Relaxed crystal structures

Zr8NbSi7O32 (I-4), relaxed in PBE0:
{"group": "I-4", "cell": {"a": 6.765, "c": 20.93}, "sites": [["Zr", "4e", 0, 0, 0.2487], ["Zr", "4f", 0, 0.5, 0.0005], ["Zr", "8g", 0.2402, 0.2475, 0.3738], ["Nb", "2a", 0, 0, 0], ["Si", "2b", 0, 0, 0.5], ["Si", "2c", 0, 0.5, 0.25], ["Si", "2d", 0, 0.5, 0.75], ["Si", "8g", 0.2456, 0.7511, 0.8739], ["O", "8g", 0.0405, 0.1983, 0.1647], ["O", "8g", 0.0409, 0.7132, 0.9157], ["O", "8g", 0.0441, 0.203, 0.6647], ["O", "8g", 0.047, 0.7925, 0.5393], ["O", "8g", 0.0485, 0.7032, 0.4123], ["O", "8g", 0.0504, 0.292, 0.2882], ["O", "8g", 0.0498, 0.2929, 0.7891], ["O", "8g", 0.0698, 0.7612, 0.0427]]}

CrZr8Si7O32 (I-4), relaxed in PBE0:
{"group": "I-4", "cell": {"a": 6.714, "c": 20.984}, "sites": [["Cr", "2a", 0, 0, 0], ["Zr", "4e", 0, 0, 0.2495], ["Zr", "4f", 0, 0.5, 0.0002], ["Zr", "8g", 0.2465, 0.2485, 0.3744], ["Si", "2b", 0, 0, 0.5], ["Si", "2c", 0, 0.5, 0.25], ["Si", "2d", 0, 0.5, 0.75], ["Si", "8g", 0.2485, 0.7508, 0.8746], ["O", "8g", 0.0411, 0.1989, 0.1641], ["O", "8g", 0.0414, 0.7049, 0.9144], ["O", "8g", 0.043, 0.2006, 0.6641], ["O", "8g", 0.0438, 0.7008, 0.4131], ["O", "8g", 0.049, 0.792, 0.5389], ["O", "8g", 0.0507, 0.2917, 0.2885], ["O", "8g", 0.0505, 0.2922, 0.7888], ["O", "8g", 0.0584, 0.7781, 0.0409]]}

Zr8SbSi7O32 (I-4), relaxed in PBE0:
{"group": "I-4", "cell": {"a": 6.781, "c": 21}, "sites": [["Zr", "4e", 0, 0, 0.2483], ["Zr", "4f", 0, 0.5, 0.0002], ["Zr", "8g", 0.2388, 0.2455, 0.3733], ["Sb", "2a", 0, 0, 0], ["Si", "2b", 0, 0, 0.5], ["Si", "2c", 0, 0.5, 0.25], ["Si", "2d", 0, 0.5, 0.75], ["Si", "8g", 0.2453, 0.7509, 0.8732], ["O", "8g", 0.0402, 0.1981, 0.1647], ["O", "8g", 0.0396, 0.7114, 0.9143], ["O", "8g", 0.0442, 0.2024, 0.6652], ["O", "8g", 0.0453, 0.7921, 0.5392], ["O", "8g", 0.0495, 0.705, 0.4118], ["O", "8g", 0.0504, 0.292, 0.288], ["O", "8g", 0.05, 0.293, 0.7889], ["O", "8g", 0.0728, 0.756, 0.0436]]}

Zr8NbSi7O32 (I-4), relaxed in r2SCAN:
{"group": "I-4", "cell": {"a": 6.781, "c": 21.013}, "sites": [["Zr", "4e", 0, 0, 0.2487], ["Zr", "4f", 0, 0.5, 0.0003], ["Zr", "8g", 0.2402, 0.2472, 0.3737], ["Nb", "2a", 0, 0, 0], ["Si", "2b", 0, 0, 0.5], ["Si", "2c", 0, 0.5, 0.25], ["Si", "2d", 0, 0.5, 0.75], ["Si", "8g", 0.2456, 0.7513, 0.8739], ["O", "8g", 0.0407, 0.1982, 0.1645], ["O", "8g", 0.0412, 0.7131, 0.9156], ["O", "8g", 0.0448, 0.2029, 0.6646], ["O", "8g", 0.0469, 0.7931, 0.5393], ["O", "8g", 0.0489, 0.7027, 0.4122], ["O", "8g", 0.0504, 0.2923, 0.2881], ["O", "8g", 0.05, 0.2933, 0.789], ["O", "8g", 0.0708, 0.7615, 0.0425]]}

Zr8SnSi7O32 (I-4), relaxed in r2SCAN:
{"group": "I-4", "cell": {"a": 6.778, "c": 21.075}, "sites": [["Zr", "4e", 0, 0, 0.2487], ["Zr", "4f", 0, 0.5, 0.0005], ["Zr", "8g", 0.2407, 0.2464, 0.3736], ["Sn", "2a", 0, 0, 0], ["Si", "2b", 0, 0, 0.5], ["Si", "2c", 0, 0.5, 0.25], ["Si", "2d", 0, 0.5, 0.75], ["Si", "8g", 0.2464, 0.7515, 0.8736], ["O", "8g", 0.0406, 0.1986, 0.1647], ["O", "8g", 0.0409, 0.7129, 0.9147], ["O", "8g", 0.0445, 0.2027, 0.6647], ["O", "8g", 0.0455, 0.7922, 0.539], ["O", "8g", 0.0475, 0.7041, 0.4119], ["O", "8g", 0.0502, 0.2922, 0.288], ["O", "8g", 0.0503, 0.2932, 0.7888], ["O", "8g", 0.0691, 0.7602, 0.0432]]}

Zr8Si7O28(SeO4) (I-4), no spin, relaxed in PBE0:
{"group": "I-4", "cell": {"a": 6.752, "c": 20.983}, "sites": [["Zr", "4e", 0, 0, 0.2487], ["Zr", "4f", 0, 0.5, -0.0003], ["Zr", "8g", 0.2418, 0.2463, 0.3739], ["Se", "2a", 0, 0, 0], ["Si", "2b", 0, 0, 0.5], ["Si", "2c", 0, 0.5, 0.25], ["Si", "2d", 0, 0.5, 0.75], ["Si", "8g", 0.2464, 0.7509, 0.8738], ["O", "8g", 0.04, 0.1985, 0.1642], ["O", "8g", 0.0396, 0.7082, 0.9139], ["O", "8g", 0.0439, 0.2013, 0.6647], ["O", "8g", 0.0462, 0.7924, 0.5393], ["O", "8g", 0.0479, 0.7023, 0.4126], ["O", "8g", 0.0505, 0.2918, 0.2882], ["O", "8g", 0.0502, 0.2927, 0.7888], ["O", "8g", 0.0703, 0.7648, 0.0413]]}

MnZr8Si7O32 (C2), relaxed in PBE0:
{"group": "C2", "cell": {"a": 9.429, "b": 20.963, "c": 6.652, "beta": 134.04}, "sites": [["Mn", "2a", 0, 0, 0], ["Zr", "2a", 0, 0.2358, 0], ["Zr", "2a", 0, 0.737, 0], ["Zr", "2b", 0, 0.4839, 0.5], ["Zr", "2b", 0, 0.9848, 0.5], ["Zr", "4c", 0.2396, 0.6118, 0.4892], ["Zr", "4c", 0.2484, 0.3616, 0.9976], ["Si", "2a", 0, 0.4875, 0], ["Si", "2b", 0, 0.2365, 0.5], ["Si", "2b", 0, 0.7378, 0.5], ["Si", "4c", 0.2481, 0.1111, 0.0002], ["Si", "4c", 0.2494, 0.8599, 0.4991], ["O", "4c", 0.0407, 0.0698, 0.7635], ["O", "4c", 0.0408, 0.8224, 0.241], ["O", "4c", 0.0427, 0.322, 0.2421], ["O", "4c", 0.0463, 0.5733, 0.75], ["O", "4c", 0.0496, 0.4466, 0.8437], ["O", "4c", 0.0499, 0.6978, 0.3414], ["O", "4c", 0.0508, 0.1966, 0.343], ["O", "4c", 0.0551, 0.9489, 0.8468], ["O", "4c", 0.1963, 0.8998, 0.6533], ["O", "4c", 0.1983, 0.3981, 0.6577], ["O", "4c", 0.199, 0.1504, 0.1596], ["O", "4c", 0.2032, 0.65, 0.16], ["O", "4c", 0.208, 0.2743, 0.7582], ["O", "4c", 0.2082, 0.7749, 0.7579], ["O", "4c", 0.2092, 0.5256, 0.2525], ["O", "4c", 0.2391, 0.0254, 0.3091]]}

Zr8TaSi7O32 (I-4), relaxed in PBE0:
{"group": "I-4", "cell": {"a": 6.769, "c": 20.92}, "sites": [["Zr", "4e", 0, 0, 0.2486], ["Zr", "4f", 0, 0.5, 0.0003], ["Zr", "8g", 0.2399, 0.2473, 0.3738], ["Ta", "2a", 0, 0, 0], ["Si", "2b", 0, 0, 0.5], ["Si", "2c", 0, 0.5, 0.25], ["Si", "2d", 0, 0.5, 0.75], ["Si", "8g", 0.2457, 0.7511, 0.8738], ["O", "8g", 0.0404, 0.1983, 0.1646], ["O", "8g", 0.041, 0.7132, 0.9157], ["O", "8g", 0.0442, 0.2028, 0.6647], ["O", "8g", 0.0466, 0.7929, 0.5395], ["O", "8g", 0.0488, 0.7028, 0.4123], ["O", "8g", 0.0505, 0.292, 0.2882], ["O", "8g", 0.0498, 0.293, 0.7892], ["O", "8g", 0.0716, 0.7608, 0.0422]]}

Zr8Si7O28(AsO4) (I-4), relaxed in PBE0:
{"group": "I-4", "cell": {"a": 6.735, "c": 20.996}, "sites": [["Zr", "4e", 0, 0, 0.2504], ["Zr", "4f", 0, 0.5, 0.5009], ["Zr", "8g", 0.2442, 0.253, 0.124], ["Si", "2a", 0, 0, 0], ["Si", "2b", 0, 0, 0.5], ["Si", "2c", 0, 0.5, 0.25], ["Si", "8g", 0.2476, 0.7493, 0.6241], ["As", "2d", 0, 0.5, 0.75], ["O", "8g", 0.0402, 0.7948, 0.6637], ["O", "8g", 0.0405, 0.3013, 0.9141], ["O", "8g", 0.0434, 0.2995, 0.4145], ["O", "8g", 0.0458, 0.7984, 0.1629], ["O", "8g", 0.0474, 0.7078, 0.2892], ["O", "8g", 0.0505, 0.2076, 0.5387], ["O", "8g", 0.0507, 0.2082, 0.0383], ["O", "8g", 0.0644, 0.7283, 0.7909]]}

Zr8GeSi7O32 (I-4), relaxed in PBE0:
{"group": "I-4", "cell": {"a": 6.711, "c": 20.999}, "sites": [["Zr", "4e", 0, 0, 0.2496], ["Zr", "4f", 0, 0.5, 0.0001], ["Zr", "8g", 0.2471, 0.2485, 0.6256], ["Ge", "2a", 0, 0, 0], ["Si", "2b", 0, 0, 0.5], ["Si", "2c", 0, 0.5, 0.25], ["Si", "2d", 0, 0.5, 0.75], ["Si", "8g", 0.2491, 0.7506, 0.1254], ["O", "8g", 0.0413, 0.1991, 0.8359], ["O", "8g", 0.0414, 0.7034, 0.086], ["O", "8g", 0.0427, 0.2001, 0.3359], ["O", "8g", 0.043, 0.7009, 0.5869], ["O", "8g", 0.0488, 0.7918, 0.4611], ["O", "8g", 0.0508, 0.2922, 0.2113], ["O", "8g", 0.0507, 0.2918, 0.7115], ["O", "8g", 0.0571, 0.7795, 0.9595]]}
